Relaxed structures from a DFT study of an O vacancy near the interface of amorphous Al2O3 on amorphous InGaZnO4

They can include metastable forms and reference structures, such as a clean host or a free molecule. Learned potentials proposed many of the starting structures, and made any amorphous part.

A reaction's end (Al52Ga20H2In20O157Zn20, charge +2), relaxed in r2SCAN:
271
Lattice="11 0 0 0 11 0 0 0 25.6374" pbc="T T T"
Ga 8.306 3.694 0.256
O 7.555 9.451 0.259
O 0.351 9.858 0.338
In 2.613 3.808 0.478
Zn 6.841 0.2 0.626
Zn 3.556 0.363 0.669
O 5.763 7.147 0.758
Ga 5.67 5.202 0.988
In 9.431 9.204 0.984
O 5.828 3.116 1.129
O 9.011 5.311 1.104
In 0.04 5.973 1.115
In 3.594 7.426 1.101
O 1.399 7.605 1.18
O 3.846 5.309 1.28
O 3.185 2.048 1.642
Zn 10.942 2.811 1.632
O 3.288 9.671 1.624
O 9.036 2.719 1.676
O 0.395 0.909 1.815
Zn 1.436 9.405 2.01
O 1.149 4.224 2.065
O 5.713 0.161 2.276
Ga 5.636 1.992 2.513
H 9.487 8 2.523
O 8.873 10.527 2.644
O 6.359 5.336 2.788
Zn 8.347 5.074 2.883
O 4.337 7.629 3.109
Ga 10.457 0.25 3.24
O 0.158 6.211 3.283
Ga 2.793 1.956 3.421
In 4.367 9.814 3.428
Zn 8.782 2.511 3.579
O 7.016 1.917 3.779
O 0.541 9.761 3.762
O 4.537 2.657 3.88
Zn 4.921 4.611 3.925
Ga 1.276 4.807 3.856
In 6.232 7.227 3.924
Ga 9.857 7.254 3.967
O 3.03 0.303 4.144
In 7.462 10.864 4.321
O 1.625 2.963 4.393
O 9.317 4.169 4.382
O 8.171 6.625 4.446
H 0.081 9.102 4.417
O 3.101 5.201 4.465
O 6.133 9.261 4.507
O 10.1 1.384 4.628
Zn 3.328 7.033 4.721
Zn 1.911 10.182 5.22
O 3.226 8.806 5.267
O 10.539 8.077 5.427
Ga 5.669 2.364 5.474
O 6.163 4.172 5.475
Zn 10.952 3.031 5.596
O 0.783 4.96 5.781
O 5.259 6.763 5.847
O 8.83 10.169 5.783
O 6.621 0.913 6.025
In 8.217 4.864 5.964
In 2.678 4.006 6.306
O 4.086 2.348 6.55
Zn 0.213 6.577 6.637
In 4.796 8.59 6.741
O 0.929 10.706 6.793
In 9.913 0.602 6.853
In 8.809 8.419 6.877
Zn 2.688 0.994 7.139
O 1.366 2.561 7.149
O 9.631 2.707 7.097
O 9.25 6.365 7.225
Zn 5.591 5.39 7.323
O 4.292 10.552 7.313
O 1.558 7.594 7.573
O 6.858 8.832 7.699
O 7.358 4.471 7.801
In 6.433 0.004 7.857
O 3.914 4.568 7.912
Ga 0.911 9.263 7.989
O 8.451 0.437 8.431
Ga 4.342 2.794 8.507
O 10.14 8.969 8.518
In 8.053 2.64 8.608
O 6.028 1.998 8.678
In 0.209 3.161 8.812
O 4.243 8.319 8.826
Zn 8.41 5.628 9.001
O 3.296 1.251 9.063
O 5.941 6.144 9.232
Ga 3.863 10.186 9.159
O 10.914 1.118 9.318
Zn 2.388 7.324 9.285
O 2.007 9.813 9.373
O 9.418 3.969 9.656
In 6.268 8.196 9.713
O 5.636 10.434 9.87
Zn 1.631 0.615 10.008
O 1.656 4.008 9.999
Ga 10.015 7.967 10.141
O 8.295 7.19 10.181
O 4.497 3.479 10.343
Ga 4.758 5.325 10.375
O 0.484 6.94 10.351
In 9.395 0.26 10.463
Zn 5.969 1.451 10.593
O 7.927 1.783 10.667
O 3.261 6.453 10.706
Ga 2.831 3.101 11.175
O 9.781 9.409 11.307
O 2.136 1.474 11.616
In 1.159 5.412 11.64
In 9.15 3.087 11.735
O 3.417 9.374 11.816
O 5.449 5.962 12.029
Zn 7.521 6.423 11.997
Ga 4.216 7.549 11.973
O 5.919 8.497 11.956
O 5.158 1.273 12.279
O 10.985 3.689 12.289
O 10.088 1.048 12.434
Zn 5.003 10.367 12.376
O 2.809 4.308 12.535
O 8.121 4.703 12.459
Ga 0.889 1.28 12.933
Ga 9.814 8.987 13.125
O 8.307 7.835 13.232
Ga 2.276 9.124 13.274
Zn 4.342 4.927 13.445
O 0.538 8.293 13.418
O 3.236 7.351 13.485
Ga 5.944 2.063 13.701
O 7.813 2.229 13.724
O 0.512 5.653 13.659
Ga 6.69 8.49 13.808
O 1.501 10.774 13.813
O 5.879 3.87 14.005
Al 0.049 4.017 14.105
Al 7.732 4.131 14.084
O 6.24 10.242 14.062
O 0.804 2.406 14.34
O 9.519 10.031 14.598
Al 0.617 7.02 14.676
In 9.297 1.141 14.803
O 9.405 3.812 14.862
O 7.457 5.639 15.058
O 3.09 9.263 15.059
O 5.713 7.646 15.221
O 4.119 5.722 15.337
Al 3.626 7.539 15.311
O 5.33 1.492 15.382
O 10.189 7.301 15.65
Al 1.917 10.48 15.558
O 1.966 6.794 15.739
Al 6.172 10.962 15.682
O 3.053 3.406 15.778
Al 5.815 5.74 15.839
O 0.666 4.265 16.009
Al 1.386 2.515 16.067
Al 2.446 5.062 16.062
Al 8.625 6.547 16.085
Al 9.817 9.047 16.106
O 7.819 0.346 16.221
O 2.245 1.003 16.281
O 8.155 8.316 16.332
O 0.485 9.705 16.339
Al 4.583 2.796 16.404
O 10.506 1.885 16.509
Al 9.789 3.588 16.686
O 5.731 4.142 16.772
O 5.517 9.78 16.801
Al 6.499 8.257 16.944
O 8.925 5.17 17.201
O 8.057 2.833 17.253
O 3.951 7.685 17.284
O 6.659 6.429 17.37
Al 7.265 4.351 17.627
O 2.745 10.197 17.726
Al 7.887 1.172 17.786
O 2.508 5.213 17.835
O 4.29 1.968 17.92
Al 4.187 9.325 17.863
O 1.532 2.586 18.039
Al 1.008 9.606 18.045
Al 2.64 1.066 18.129
Al 2.724 6.881 18.322
O 10.324 3.532 18.499
O 10.17 9.111 18.486
Al 10.875 1.792 18.633
O 1.374 7.972 18.55
O 6.474 0.546 18.65
Al 1.159 4.306 18.653
O 6.732 8.521 18.725
O 0.854 0.203 18.829
O 9.306 0.825 18.769
O 0.132 5.762 18.899
Al 9.46 5.074 19.203
Al 7.205 6.81 19.16
O 7.463 4.772 19.333
O 8.948 6.864 19.319
Al 10.705 7.46 19.259
Al 5.117 1.54 19.462
Al 9.479 10.296 19.637
O 4.549 9.352 19.655
Al 6.379 9.987 19.8
O 3.342 0.918 19.882
O 3.455 6.734 19.934
O 1.894 4.218 20.343
O 0.44 1.901 20.439
O 6.005 2.815 20.449
O 5.96 6.407 20.378
O 7.998 10.155 20.51
Al 0.962 0.183 20.713
Al 4.835 7.769 20.748
Al 6.175 4.634 20.789
O 5.576 0.369 20.886
O 9.761 4.734 20.932
O 2.085 9.756 20.877
Al 3.757 10.507 20.925
O 0.113 7.495 20.998
Al 2.952 5.466 21.052
O 10.446 10.328 21.076
Al 1.3 2.974 21.466
O 6.182 8.792 21.497
O 4.39 4.581 21.648
Al 6.618 1.657 21.797
Al 0.038 5.795 21.796
Al 1.677 8.151 21.782
O 3.606 8.149 22.044
O 1.802 6.238 22.15
Al 7.616 9.584 22.134
O 8.297 2.297 22.25
O 7.223 4.821 22.306
Al 8.919 4.141 22.383
O 0.981 0.453 22.541
O 2.691 2.434 22.506
O 0.362 3.891 22.614
O 3.866 10.895 22.742
Al 4.155 3.345 22.895
Al 10.623 10.194 22.868
O 7.026 0.074 23.023
O 9.075 9.038 23.007
O 5.63 2.376 23.111
O 9.812 5.918 23.116
Al 2.467 0.818 23.301
O 0.779 8.822 23.315
Al 6.626 5.722 23.709
O 5.061 6.388 23.731
Al 4.15 7.84 23.665
Al 5.36 10.752 23.691
Al 9.304 7.432 23.797
Al 8.69 1.612 23.861
O 10 0.434 24.248
O 9.322 3.476 24.23
O 7.607 7.13 24.227
Al 0.117 3.838 24.316
O 5.361 9.069 24.278
O 4.08 3.423 24.667
O 2.838 7.979 24.807
O 2.161 0.469 24.964
Al 5.702 2.549 24.99
Al 1.072 8.344 25.049
O 6.739 4.569 25.104
O 5.176 0.736 25.178
O 7.509 1.884 25.183
O 1.037 5.061 25.153
Al 6.559 8.16 25.227
O 10.271 7.643 25.296
O 0.585 2.492 25.364
Al 0.48 0.675 25.544

A reaction's end (Al52Ga20H2In20O157Zn20, charge +2), relaxed in r2SCAN:
271
Lattice="11 0 0 0 11 0 0 0 25.6374" pbc="T T T"
O 7.535 9.638 0.117
O 0.535 10.007 0.177
Ga 8.381 3.954 0.344
Zn 6.861 0.382 0.476
In 2.644 3.989 0.516
Zn 3.68 0.581 0.65
In 9.5 9.667 0.553
O 5.787 7.283 0.744
Ga 5.738 5.369 1.108
In 3.645 7.562 1.081
O 5.855 3.311 1.16
O 1.444 7.761 1.173
O 9.083 5.511 1.336
In 0.095 6.169 1.292
O 3.887 5.464 1.352
O 3.438 9.778 1.462
O 3.13 2.221 1.632
O 9.104 2.793 1.574
Zn 0.013 2.883 1.637
O 0.463 0.976 1.743
Zn 1.58 9.65 1.869
O 5.662 0.421 2.013
H 8.409 7.604 2.059
O 1.053 4.385 2.173
Ga 5.834 2.154 2.534
H 8.495 8.186 2.534
O 9.008 10.445 2.476
O 6.414 5.552 2.934
Ga 10.533 0.209 3.136
Zn 8.455 5.541 3.185
O 4.413 7.83 3.162
In 4.643 9.979 3.173
Ga 2.901 1.996 3.413
Zn 8.873 2.712 3.476
O 0.475 6.538 3.519
O 0.629 9.722 3.59
O 7.172 1.926 3.776
O 4.643 2.653 3.898
O 3.187 0.268 4.018
Zn 5.037 4.635 4.016
Ga 1.254 4.822 3.971
O 6.371 9.461 4.191
In 6.236 7.4 4.26
O 1.627 2.86 4.391
O 9.351 4.304 4.409
In 7.783 10.968 4.409
O 10.004 1.345 4.458
O 3.139 5.057 4.46
Zn 3.38 6.916 4.476
Ga 0.631 8.048 4.496
O 8.038 6.769 5.037
Zn 1.964 10.337 5.074
O 2.406 8.398 5.19
Ga 5.661 2.297 5.548
Zn 10.983 2.746 5.625
O 6.151 4.12 5.591
O 0.807 4.807 5.851
O 4.946 6.809 5.943
O 8.959 10.057 5.856
O 6.63 0.839 6.028
In 8.286 4.838 6.084
O 10.827 8.043 6.106
In 2.688 3.835 6.287
O 4.049 2.146 6.549
In 8.752 8.137 6.748
O 0.994 10.604 6.735
Zn 0.296 6.276 6.959
O 9.632 2.5 7.109
In 3.785 8.095 7.082
In 9.947 0.359 7.159
Zn 2.648 0.801 7.192
O 1.368 2.408 7.174
Zn 5.574 5.271 7.345
O 4.08 10.189 7.275
O 9.404 6.138 7.464
O 6.951 8.669 7.737
Ga 0.795 8.982 7.715
In 6.35 10.721 7.737
O 1.814 7.375 7.754
O 3.898 4.401 7.883
O 7.359 4.374 7.881
O 8.317 0.305 8.51
Ga 4.316 2.651 8.514
O 10.104 8.883 8.513
O 5.964 1.821 8.62
In 7.978 2.489 8.59
In 0.179 3.017 8.811
O 3.27 1.058 9.093
Zn 8.466 5.464 9.116
O 5.8 6.056 9.194
O 4.176 8.234 9.154
Ga 3.817 10.108 9.246
O 10.837 0.938 9.256
O 1.883 9.62 9.267
O 9.402 3.779 9.682
Zn 2.138 7.595 9.735
In 6.283 8.084 9.657
O 5.637 10.344 9.814
Zn 1.533 0.382 9.995
O 1.603 3.896 10
Ga 9.913 7.933 10.123
O 8.231 7.072 10.224
O 4.431 3.394 10.32
Ga 4.626 5.261 10.351
O 0.368 6.896 10.436
In 9.284 0.187 10.497
Zn 5.943 1.268 10.54
O 7.851 1.726 10.7
O 3.12 6.351 10.825
Ga 2.795 2.981 11.162
O 9.693 9.348 11.322
O 2.021 1.373 11.538
In 1.151 5.309 11.634
In 9.094 3.024 11.761
O 3.367 9.359 11.758
O 5.39 5.904 11.992
Zn 7.46 6.385 12.029
Ga 4.202 7.492 11.97
O 5.882 8.457 12.002
O 5.133 1.215 12.257
O 10.938 3.64 12.318
O 10.047 1.002 12.409
Zn 4.98 10.31 12.398
O 8.112 4.681 12.475
O 2.783 4.15 12.558
Ga 0.835 1.268 12.916
Ga 9.787 8.952 13.138
O 8.287 7.798 13.273
Ga 2.268 9.138 13.27
Zn 4.313 4.846 13.434
O 0.533 8.298 13.403
O 3.229 7.397 13.495
O 0.534 5.63 13.649
Ga 5.946 2.025 13.66
O 7.82 2.215 13.729
Ga 6.676 8.489 13.815
O 1.499 10.787 13.806
O 5.868 3.83 13.99
Al 0.021 4.01 14.116
Al 7.709 4.12 14.098
O 6.256 10.251 14.067
O 0.707 2.353 14.364
Al 0.63 7.017 14.644
O 9.521 10.035 14.596
In 9.325 1.15 14.821
O 9.381 3.83 14.886
O 7.43 5.643 15.058
O 3.099 9.302 15.058
O 5.708 7.666 15.241
O 4.113 5.738 15.307
Al 3.625 7.57 15.309
O 5.336 1.501 15.367
Al 1.919 10.513 15.548
O 10.2 7.317 15.616
O 1.965 6.819 15.731
Al 6.196 10.987 15.682
O 3.049 3.423 15.755
Al 5.797 5.78 15.85
O 0.668 4.282 15.985
Al 2.449 5.084 16.043
Al 8.636 6.563 16.038
Al 1.373 2.539 16.07
Al 9.832 9.06 16.102
O 7.839 0.383 16.23
O 2.24 1.035 16.281
O 8.168 8.321 16.334
O 0.49 9.744 16.339
Al 4.594 2.822 16.375
O 10.498 1.924 16.559
Al 9.767 3.623 16.705
O 5.725 4.177 16.768
O 5.535 9.811 16.798
Al 6.512 8.285 16.948
O 8.924 5.223 17.196
O 8.049 2.89 17.269
O 3.946 7.731 17.265
O 6.638 6.457 17.389
Al 7.255 4.417 17.633
O 2.754 10.25 17.739
Al 7.899 1.226 17.788
O 2.512 5.255 17.816
Al 4.193 9.37 17.848
O 4.304 2.014 17.906
O 1.541 2.641 18.036
Al 1.015 9.669 18.047
Al 2.654 1.123 18.125
Al 2.719 6.929 18.295
O 10.328 3.595 18.51
O 1.379 8.03 18.537
O 10.179 9.172 18.485
O 6.482 0.599 18.637
Al 10.88 1.852 18.628
Al 1.163 4.363 18.644
O 6.749 8.572 18.723
O 0.855 0.268 18.834
O 9.309 0.895 18.789
O 0.14 5.824 18.879
Al 9.47 5.137 19.206
Al 7.222 6.866 19.162
Al 10.713 7.52 19.243
O 7.486 4.836 19.342
O 8.963 6.925 19.323
Al 5.138 1.611 19.458
O 4.567 9.419 19.637
Al 9.5 10.362 19.635
Al 6.396 10.055 19.787
O 3.345 0.995 19.876
O 3.472 6.808 19.9
O 1.897 4.305 20.332
O 6.041 2.887 20.446
O 5.979 6.476 20.378
O 0.463 1.984 20.452
O 8.017 10.215 20.501
Al 0.983 0.272 20.712
Al 4.857 7.841 20.725
Al 6.194 4.709 20.8
O 5.588 0.448 20.87
O 9.792 4.819 20.944
O 2.094 9.84 20.867
Al 3.773 10.577 20.896
Al 2.971 5.549 21.022
O 0.13 7.57 20.978
O 10.467 10.416 21.076
Al 1.311 3.078 21.472
O 6.198 8.867 21.489
O 4.406 4.676 21.621
Al 6.645 1.748 21.821
Al 0.069 5.887 21.79
Al 1.7 8.227 21.751
O 3.623 8.224 22.01
O 1.831 6.323 22.131
Al 7.62 9.681 22.129
O 8.346 2.412 22.303
O 7.254 4.929 22.32
Al 8.941 4.253 22.395
O 2.722 2.547 22.488
O 0.986 0.541 22.576
O 0.41 4.013 22.644
O 3.867 10.974 22.696
Al 4.172 3.48 22.901
Al 10.659 10.265 22.852
O 7 0.167 22.983
O 9.097 9.17 23.026
O 5.673 2.564 23.094
O 9.86 6.032 23.13
Al 2.512 0.936 23.264
O 0.795 8.877 23.274
Al 4.167 7.907 23.629
Al 5.35 10.834 23.648
Al 6.667 5.836 23.726
O 5.095 6.471 23.705
Al 9.338 7.547 23.795
Al 8.767 1.826 23.939
O 7.635 7.263 24.207
O 5.34 9.16 24.25
O 9.365 3.649 24.287
O 9.996 0.536 24.355
Al 0.161 4.037 24.35
O 4.114 3.6 24.676
O 2.857 8.005 24.765
O 2.287 0.69 24.942
Al 5.735 2.714 24.977
Al 1.118 8.407 25.008
O 5.187 0.908 25.057
O 7.509 2.046 25.169
O 6.836 4.769 25.181
Al 6.565 8.287 25.194
O 1.039 5.244 25.259
O 10.275 7.828 25.301
O 0.652 2.662 25.351
Al 0.617 0.847 25.5

A reaction's end (Al52Ga20H2In20O157Zn20, charge +2), relaxed in HSE06:
271
Lattice="11 0 0 0 11 0 0 0 25.6374" pbc="T T T"
Ga 8.402 3.925 0.211
O 7.626 9.532 0.184
O 0.225 9.844 0.195
Zn 6.919 0.29 0.452
In 2.694 3.931 0.532
Zn 3.59 0.547 0.586
O 5.764 7.276 0.665
O 9.248 5.592 1.028
In 3.64 7.583 1.032
O 5.832 3.275 1.131
Ga 5.718 5.371 1.051
O 1.4 7.721 1.075
In 9.375 9.15 1.174
O 3.871 5.474 1.308
In 0.3 6.026 1.468
O 3.373 9.763 1.462
O 3.084 2.162 1.615
Zn 10.99 2.784 1.588
O 9.061 2.999 1.645
O 0.369 0.863 1.696
Zn 1.486 9.673 1.784
O 5.737 0.391 2.008
O 1.075 4.237 2.269
H 9.633 7.794 2.266
Ga 5.936 2.121 2.514
O 8.899 10.579 2.687
Zn 8.442 5.433 2.808
O 6.457 5.584 2.846
O 4.445 7.82 3.108
In 4.639 9.976 3.126
Ga 10.518 0.23 3.202
Ga 3 1.983 3.421
Zn 8.911 2.749 3.584
O 0.829 6.518 3.551
O 0.631 9.723 3.577
O 7.207 1.936 3.83
O 4.725 2.647 3.853
O 3.235 0.257 4.012
Zn 5.11 4.634 3.989
Ga 1.391 4.736 4.04
O 6.296 9.493 4.244
O 9.254 4.506 4.27
In 6.239 7.441 4.277
O 10.179 1.5 4.442
Zn 3.393 6.931 4.441
O 1.801 2.834 4.481
O 3.241 5.051 4.503
Ga 0.699 8.06 4.493
In 7.742 10.944 4.487
Zn 1.983 10.354 5.058
O 7.968 6.95 5.197
O 2.466 8.436 5.189
Ga 5.742 2.328 5.534
O 6.191 4.159 5.56
Zn 0.149 2.662 5.735
O 0.86 4.755 5.878
O 4.956 6.84 5.937
O 9.018 10.124 5.904
In 8.288 5.007 5.997
O 6.695 0.884 6.099
O 10.87 8.049 6.08
In 2.786 3.835 6.333
O 4.149 2.167 6.563
O 1.051 10.621 6.745
In 8.795 8.198 6.774
Zn 0.34 6.277 6.931
In 3.828 8.132 7.063
Zn 2.743 0.808 7.212
O 9.753 2.432 7.186
In 10 0.316 7.288
O 1.486 2.421 7.259
O 4.142 10.21 7.281
Zn 5.634 5.281 7.356
O 9.46 6.184 7.445
O 1.865 7.39 7.733
Ga 0.864 8.99 7.699
O 7.453 4.391 7.799
O 7.025 8.735 7.804
In 6.414 10.762 7.801
O 3.975 4.404 7.915
Ga 4.38 2.655 8.55
O 10.179 8.918 8.509
O 8.361 0.33 8.595
In 8.043 2.52 8.579
O 6.04 1.863 8.671
In 0.223 2.991 8.86
O 3.341 1.062 9.118
Zn 8.528 5.485 9.072
O 4.24 8.24 9.125
O 5.867 6.046 9.22
Ga 3.879 10.112 9.229
O 10.891 0.927 9.347
O 1.958 9.626 9.256
O 9.432 3.793 9.678
Zn 2.18 7.602 9.72
In 6.319 8.081 9.661
O 5.666 10.362 9.843
Zn 1.611 0.368 10.032
O 1.614 3.918 10.023
Ga 9.953 7.968 10.125
O 8.284 7.085 10.217
O 4.442 3.411 10.344
Ga 4.661 5.273 10.361
O 0.407 6.934 10.454
In 9.323 0.229 10.583
Zn 6.007 1.286 10.58
O 7.908 1.759 10.738
O 3.163 6.374 10.815
Ga 2.802 3.006 11.178
O 9.711 9.365 11.344
O 2.032 1.398 11.568
In 1.173 5.34 11.647
In 9.111 3.082 11.764
O 3.367 9.348 11.805
O 5.402 5.913 12.005
Zn 7.476 6.388 12.016
Ga 4.21 7.497 11.99
O 5.887 8.453 12.005
O 5.17 1.216 12.281
O 10.928 3.704 12.311
Zn 4.979 10.314 12.407
O 10.065 1.033 12.502
O 2.794 4.19 12.55
O 8.076 4.674 12.486
Ga 0.871 1.26 12.964
Ga 9.785 8.926 13.154
O 8.276 7.792 13.276
Ga 2.269 9.119 13.305
Zn 4.321 4.86 13.439
O 0.529 8.291 13.437
O 3.234 7.38 13.514
Ga 5.939 2.031 13.697
O 0.58 5.638 13.669
O 7.806 2.22 13.778
Ga 6.664 8.474 13.822
O 1.504 10.771 13.841
O 5.858 3.831 14.023
Al 0.035 4.027 14.11
Al 7.705 4.112 14.112
O 6.237 10.228 14.085
O 0.807 2.427 14.335
O 9.495 10.005 14.607
Al 0.627 7.011 14.676
In 9.283 1.108 14.81
O 9.394 3.871 14.868
O 7.416 5.621 15.082
O 3.087 9.273 15.084
O 5.7 7.641 15.246
O 4.097 5.722 15.328
Al 3.616 7.543 15.324
O 5.314 1.484 15.387
O 10.179 7.295 15.623
Al 1.912 10.484 15.588
Al 6.168 10.966 15.692
O 3.039 3.416 15.782
O 1.956 6.808 15.766
Al 5.78 5.745 15.857
O 0.656 4.28 16.015
Al 1.366 2.537 16.06
Al 2.435 5.069 16.062
Al 8.618 6.54 16.05
Al 9.808 9.032 16.105
O 7.809 0.36 16.23
O 2.212 1.024 16.284
O 8.15 8.291 16.349
O 0.464 9.71 16.341
Al 4.571 2.803 16.394
O 10.475 1.911 16.481
Al 9.766 3.612 16.674
O 5.703 4.151 16.788
O 5.513 9.785 16.803
Al 6.484 8.251 16.943
O 8.038 2.878 17.242
O 8.91 5.204 17.209
O 3.931 7.703 17.275
O 6.619 6.426 17.391
Al 7.243 4.397 17.624
O 2.713 10.218 17.704
Al 7.871 1.22 17.771
O 2.491 5.232 17.834
Al 4.157 9.348 17.827
O 4.256 1.986 17.913
O 1.509 2.617 18.032
Al 0.98 9.634 18.045
Al 2.612 1.097 18.116
Al 2.689 6.908 18.292
O 10.31 3.567 18.479
O 1.346 8.001 18.546
O 10.148 9.139 18.476
O 6.448 0.601 18.621
Al 10.863 1.838 18.624
Al 1.133 4.338 18.634
O 9.296 0.881 18.746
O 6.709 8.536 18.717
O 0.831 0.244 18.81
O 0.112 5.797 18.884
Al 9.445 5.101 19.185
Al 7.192 6.832 19.155
Al 10.677 7.49 19.245
O 7.449 4.805 19.337
O 8.931 6.886 19.335
Al 5.088 1.579 19.449
O 4.527 9.405 19.609
Al 9.472 10.353 19.599
Al 6.352 10.038 19.744
O 3.297 0.95 19.872
O 3.445 6.784 19.897
O 1.864 4.287 20.336
O 0.449 1.963 20.434
O 5.971 2.868 20.43
O 5.943 6.451 20.371
O 7.974 10.23 20.439
Al 0.967 0.243 20.68
Al 4.824 7.825 20.692
Al 6.142 4.683 20.778
O 2.054 9.791 20.842
O 5.548 0.426 20.856
O 9.791 4.719 20.904
Al 3.73 10.531 20.893
Al 2.943 5.529 21.02
O 0.085 7.526 20.979
O 10.437 10.407 21.031
O 6.161 8.866 21.44
Al 1.298 3.042 21.469
O 4.362 4.636 21.626
Al 0.06 5.809 21.747
Al 1.652 8.198 21.736
Al 6.596 1.741 21.78
O 3.603 8.229 21.987
O 1.806 6.319 22.118
Al 7.565 9.705 22.058
O 8.276 2.411 22.233
O 7.19 4.902 22.296
Al 8.884 4.257 22.352
O 0.98 0.496 22.508
O 2.686 2.497 22.521
O 0.453 4.024 22.648
O 3.833 10.95 22.697
Al 10.594 10.282 22.812
Al 4.143 3.428 22.897
O 9.036 9.168 22.888
O 6.983 0.171 22.957
O 9.755 5.988 22.998
O 5.635 2.501 23.091
Al 2.452 0.872 23.277
O 0.703 8.849 23.264
Al 9.244 7.549 23.535
Al 4.156 7.922 23.602
Al 5.333 10.838 23.616
Al 6.603 5.823 23.688
O 5.031 6.453 23.685
Al 8.715 1.77 23.833
O 9.974 0.539 24.148
O 7.584 7.258 24.092
O 9.351 3.612 24.193
O 5.363 9.161 24.215
Al 0.166 3.921 24.346
O 4.109 3.538 24.674
O 2.835 8.057 24.73
O 2.126 0.495 24.93
Al 5.718 2.638 24.978
Al 1.071 8.395 24.973
O 5.172 0.851 25.069
O 7.522 2.014 25.142
O 10.136 7.615 25.115
O 6.838 4.785 25.164
Al 6.589 8.284 25.151
O 0.528 2.511 25.32
O 1.059 5.075 25.328
Al 0.415 0.688 25.443
H 9.742 6.816 25.561
